Relaxed point defects in NaBiS2 (R-3m)

Each is one defect in a periodic cell, named by the atoms that it adds and removes. Nearby atoms may have rearranged, and its site needn't be the most stable one. Unless it was free, the lattice is the bulk crystal's, which may come from another functional.

One Bi vacancy (Bi15Na16S32, net moment 1 μB), relaxed in r2SCAN:
63
Lattice="8.0889 -4.6701 -6.753 0 9.3402 -6.753 16.1777 9.3402 -6.753" pbc="T T T"
S 20.209 11.669 -18.529
Bi 20.121 9.384 -16.87
Bi 18.186 12.736 -16.87
Bi 22.225 12.833 -16.889
S 15.817 7.983 -15.352
S 14.82 9.709 -15.352
S 22.296 10.535 -15.303
S 18.375 10.61 -15.253
S 20.27 14.044 -15.303
Na 20.239 11.686 -13.566
Na 8.07 4.661 -13.475
Na 20.196 4.696 -13.508
Na 22.234 8.207 -13.524
Na 18.19 8.298 -13.509
Na 16.28 11.606 -13.509
Na 14.163 15.145 -13.508
Na 18.223 15.154 -13.524
Na 13.892 8.022 -13.204
S 8.104 2.299 -11.762
S 12.184 2.285 -11.775
S 6.041 5.871 -11.762
S 18.19 5.953 -11.777
S 8.07 9.411 -11.775
S 14.249 12.779 -11.777
S 16.179 2.356 -11.717
S 14.181 5.649 -11.715
S 10.129 5.849 -11.749
S 16.091 9.292 -11.707
S 11.981 9.46 -11.715
S 10.128 12.836 -11.717
Bi 14.306 3.475 -10.294
Bi 10.161 10.654 -10.294
Bi 8.078 0.065 -10.141
Bi 10.13 3.48 -10.119
Bi 4.094 6.966 -10.141
Bi 8.078 7.035 -10.119
Bi 16.232 6.998 -10.085
Bi 14.176 10.561 -10.085
Bi 12.03 6.947 -9.955
S 8.096 4.676 -8.57
S 10.13 1.216 -8.516
S 16.197 4.614 -8.509
S 12.078 4.695 -8.489
S 10.103 8.115 -8.489
S 6.116 8.167 -8.516
S 14.128 8.159 -8.487
S 18.164 8.176 -8.501
S 16.161 11.645 -8.501
S 12.093 11.722 -8.509
Na 10.056 -1.144 -6.764
Na 8.097 2.405 -6.75
Na 6.13 5.813 -6.75
Na 4.036 9.283 -6.764
Na 12.018 2.456 -6.671
Na 10.06 5.81 -6.717
Na 8.135 9.182 -6.671
S 5.904 3.411 -5.108
S 4.093 0.042 -4.969
S 2.081 3.526 -4.969
Bi 6.003 1.261 -3.537
Bi 4.092 4.571 -3.537
Bi 2.004 1.159 -3.304
S 3.975 2.297 -1.758
